Relaxed structures: P3121 BaZnO2(01-12) on P63/mmc AgAlO2(10-10)

1 cell of BaZnO2(01-12) on 2 of AgAlO2(10-10), with [2-1-10] along [1-210]; the film is strained by +0.5% and −2.1% in the plane and +1.0% along its normal. The learned potential PET-MAD placed the film on the substrate, for up to three pairs of terminations. DFT then relaxed up to 6 Å on each side of the interface, with the rest of the substrate held and the rest of the film rigid, and the same atoms of each slab alone.

The interface (32 Ag, 32 Al, 21 Ba, 106 O and 21 Zn atoms), relaxed in r2SCAN+rVV10:
212
Lattice="5.7384 0 0 0 12.2236 0 0 0 53.76" pbc="T T F"
Ag 0.002 3.053 7.183
Ag 2.872 3.053 7.183
O 2.868 0.948 7.364
O 5.737 0.948 7.364
O 2.867 5.158 7.364
O 5.737 5.158 7.364
Al 1.434 0.211 8.201
Al 4.303 0.211 8.201
Al 1.434 5.895 8.2
Al 4.303 5.895 8.2
O 2.868 7.041 8.903
O 5.737 7.041 8.903
Ag 0.001 9.167 8.904
Ag 2.87 9.167 8.904
O 2.868 11.29 8.904
O 5.737 11.29 8.904
Ag 1.435 3.055 9.78
Ag 4.304 3.055 9.78
O 1.435 0.957 9.889
O 4.304 0.957 9.889
O 1.434 5.152 9.889
O 4.303 5.152 9.889
Al 0 6.134 10.653
Al 2.869 6.134 10.653
Al 0 12.2 10.653
Al 2.869 12.2 10.653
Ag 1.436 9.167 11.44
Ag 4.305 9.167 11.44
O 1.435 7.079 11.469
O 4.304 7.079 11.469
O 1.434 11.254 11.469
O 4.303 11.254 11.469
O 0 0.942 12.31
O 2.869 0.942 12.31
Ag 0.001 3.056 12.286
Ag 2.87 3.056 12.286
O 0 5.169 12.31
O 2.869 5.169 12.31
Al 1.435 0 13.131
Al 4.304 0 13.131
Al 1.435 6.112 13.131
Al 4.304 6.112 13.131
O 0 7.065 13.96
O 2.869 7.065 13.96
Ag 0 9.168 13.96
Ag 2.869 9.168 13.96
O 0 11.27 13.96
O 2.869 11.27 13.96
O 1.435 0.954 14.788
O 4.304 0.954 14.788
Ag 1.435 3.056 14.788
Ag 4.304 3.056 14.788
O 1.435 5.158 14.788
O 4.304 5.158 14.788
Al 0 0 15.616
Al 2.869 0 15.616
Al 0 6.112 15.616
Al 2.869 6.112 15.616
O 1.435 7.065 16.445
O 4.304 7.065 16.445
Ag 1.435 9.168 16.445
Ag 4.304 9.168 16.445
O 1.435 11.27 16.445
O 4.304 11.27 16.445
O 0 0.954 17.273
O 2.869 0.954 17.273
Ag 0 3.056 17.273
Ag 2.869 3.056 17.273
O 0 5.158 17.273
O 2.869 5.158 17.273
Al 1.435 0 18.101
Al 4.304 0 18.101
Al 1.435 6.112 18.101
Al 4.304 6.112 18.101
O 0 7.065 18.929
O 2.869 7.065 18.929
Ag 0 9.168 18.929
Ag 2.869 9.168 18.929
O 0 11.27 18.929
O 2.869 11.27 18.929
O 1.435 0.954 19.757
O 4.304 0.954 19.757
Ag 1.435 3.056 19.757
Ag 4.304 3.056 19.757
O 1.435 5.158 19.757
O 4.304 5.158 19.757
Al 0 0 20.586
Al 2.869 0 20.586
Al 0 6.112 20.586
Al 2.869 6.112 20.586
O 1.434 7.057 21.415
O 4.32 7.059 21.414
Ag 1.435 9.167 21.388
Ag 4.305 9.168 21.396
O 1.437 11.275 21.404
O 4.289 11.274 21.406
O 2.859 0.977 22.236
O 5.727 0.956 22.243
Ag 0.008 3.046 22.281
Ag 2.865 3.068 22.279
O 0.012 5.142 22.264
O 2.886 5.16 22.272
Al 1.438 0.022 23.065
Al 4.266 0.016 23.066
Al 1.437 6.099 23.083
Al 4.345 6.108 23.081
O 2.897 7.125 23.804
Ag 0.017 9.114 23.85
Ag 2.853 9.243 23.843
O 5.719 11.223 23.786
O 0.029 7.026 23.928
O 2.842 11.323 23.904
O 1.369 0.974 24.759
O 4.326 0.968 24.763
Ag 4.306 3.066 24.791
O 1.507 5.18 24.817
Ag 1.44 3.073 24.872
O 4.3 5.171 24.851
Al 2.908 6.348 25.428
Al 5.71 12.043 25.395
Al 2.813 0.111 25.742
Al 0.056 6.085 25.748
O 4.307 7.137 26.311
Ag 4.291 9.209 26.253
O 4.293 11.266 26.279
O 1.547 7.098 26.37
Ag 1.436 9.223 26.413
O 1.315 11.321 26.354
O 2.951 1.233 27.21
O 0.085 5.147 27.408
Ba 4.407 3.115 28.289
Zn 1.613 5.748 28.346
Zn 1.897 0.746 28.722
Ba 4.635 11.507 28.78
Ba 4.488 7.197 28.882
Zn 1.456 9.297 29.055
O 2.134 10.988 29.113
O 1.816 7.494 29.198
O 0.278 1.426 29.546
O 2.865 4.891 29.591
O 5.534 9.493 30.144
O 3.088 1.085 30.41
Zn 4.772 1.498 31.172
Ba 1.703 3.067 31.37
Zn 3.997 5.107 31.394
O 4.72 6.855 31.484
O 4.847 3.441 31.584
Ba 1.616 11.375 31.563
Ba 1.581 7.194 31.684
Zn 4.67 8.878 31.713
O 2.988 9.324 32.453
O 5.542 0.693 32.752
O 2.7 5.319 32.986
O 0.11 8.94 33.334
Zn 1.827 9.362 34.052
O 1.926 2.598 34.167
Ba 4.521 2.938 34.236
Zn 1.151 0.866 34.289
Ba 4.389 6.98 34.289
Ba 4.519 11.02 34.336
O 1.927 11.357 34.411
Zn 1.825 4.591 34.523
O 0.111 5.021 35.239
O 2.7 8.635 35.588
O 5.569 1.062 35.809
O 2.979 4.682 36.158
Zn 4.696 5.104 36.875
O 4.795 10.564 36.991
Ba 1.52 2.722 37.113
Zn 4.021 8.832 37.113
Ba 1.651 10.903 37.06
Ba 1.65 6.762 37.159
O 4.796 7.1 37.235
Zn 4.694 0.333 37.347
O 2.98 0.764 38.063
O 5.569 4.378 38.411
O 2.7 9.028 38.633
O 0.11 0.425 38.982
Zn 1.827 0.847 39.699
O 1.926 6.306 39.814
Zn 1.151 4.575 39.936
Ba 4.521 6.646 39.883
Ba 4.389 10.688 39.937
Ba 4.519 2.505 39.983
O 1.927 2.842 40.058
Zn 1.825 8.299 40.17
O 0.111 8.73 40.887
O 2.7 0.12 41.235
O 5.572 4.762 41.429
O 2.978 8.399 41.778
Zn 4.677 8.782 42.542
O 4.792 2.062 42.647
Ba 1.612 10.488 42.621
Ba 1.677 2.453 42.734
Ba 1.496 6.39 42.739
Zn 4.035 0.338 42.776
O 4.74 10.791 42.848
Zn 4.716 4.065 42.998
O 2.988 4.546 43.553
O 5.392 8.093 44.171
O 2.785 0.489 44.377
O 0.194 4.177 44.586
Zn 1.336 8.328 45.235
O 1.768 10.103 45.271
Zn 1.876 4.594 45.365
Ba 4.398 10.392 45.437
O 1.953 6.651 45.494
Zn 1.455 12.083 45.485
Ba 4.432 2.226 45.676
Ba 4.5 6.048 45.841
O 5.626 0.11 46.3
O 3.174 4.102 46.581

The strained slab of P3121 BaZnO2(01-12) alone (21 Ba, 42 O and 21 Zn atoms), relaxed in r2SCAN+rVV10:
84
Lattice="5.7384 0 0 0 12.2236 0 0 0 32" pbc="T T F"
O 3.177 1.317 6.532
O 5.625 5.318 6.817
Ba 4.514 11.593 7.26
Ba 4.44 3.188 7.461
Zn 1.464 5.556 7.62
O 1.98 10.995 7.621
Zn 1.875 0.836 7.748
Ba 4.407 7.263 7.677
O 1.776 7.532 7.843
Zn 1.36 9.315 7.869
O 0.176 1.22 8.521
O 2.791 4.93 8.738
O 5.424 9.552 8.933
O 2.969 0.906 9.558
Zn 4.708 1.354 10.116
Zn 4.043 5.092 10.341
O 4.745 6.863 10.257
Ba 1.672 2.985 10.387
Ba 1.489 11.263 10.376
O 4.798 3.364 10.468
Ba 1.613 7.167 10.488
Zn 4.679 8.876 10.566
O 2.978 9.259 11.32
O 5.577 0.669 11.681
O 2.702 5.31 11.874
O 0.113 8.931 12.222
Zn 1.83 9.353 12.939
O 1.929 2.589 13.055
Ba 4.523 2.928 13.124
Zn 1.154 0.857 13.177
Ba 4.391 6.971 13.177
Ba 4.522 11.011 13.223
O 1.929 11.348 13.299
Zn 1.828 4.581 13.411
O 0.114 5.012 14.127
O 2.703 8.626 14.476
O 5.572 1.052 14.697
O 2.982 4.673 15.046
Zn 4.699 5.095 15.763
O 4.798 10.555 15.879
Ba 1.654 10.894 15.947
Ba 1.522 2.713 16.001
Ba 1.653 6.753 16.047
Zn 4.023 8.823 16
O 4.799 7.09 16.122
Zn 4.697 0.324 16.234
O 2.983 0.754 16.951
O 5.572 4.368 17.299
O 2.702 9.018 17.521
O 0.113 0.415 17.869
Zn 1.83 0.838 18.587
O 1.929 6.297 18.702
Zn 1.154 4.565 18.824
Ba 4.523 6.637 18.771
Ba 4.391 10.679 18.824
Ba 4.522 2.495 18.871
O 1.929 2.833 18.946
Zn 1.828 8.29 19.058
O 0.114 8.72 19.774
O 2.703 0.111 20.123
O 5.575 4.753 20.317
O 2.981 8.389 20.666
Zn 4.68 8.773 21.429
O 4.794 2.053 21.534
Ba 1.615 10.479 21.509
Ba 1.68 2.444 21.621
Ba 1.498 6.381 21.627
Zn 4.037 0.329 21.664
O 4.742 10.782 21.735
Zn 4.718 4.056 21.886
O 2.991 4.537 22.441
O 5.395 8.083 23.058
O 2.788 0.48 23.265
O 0.196 4.168 23.473
Zn 1.339 8.318 24.123
O 1.771 10.094 24.159
Zn 1.879 4.585 24.253
Ba 4.401 10.383 24.325
O 1.956 6.642 24.382
Zn 1.457 12.073 24.373
Ba 4.435 2.217 24.564
Ba 4.503 6.039 24.729
O 5.628 0.101 25.187
O 3.177 4.093 25.469
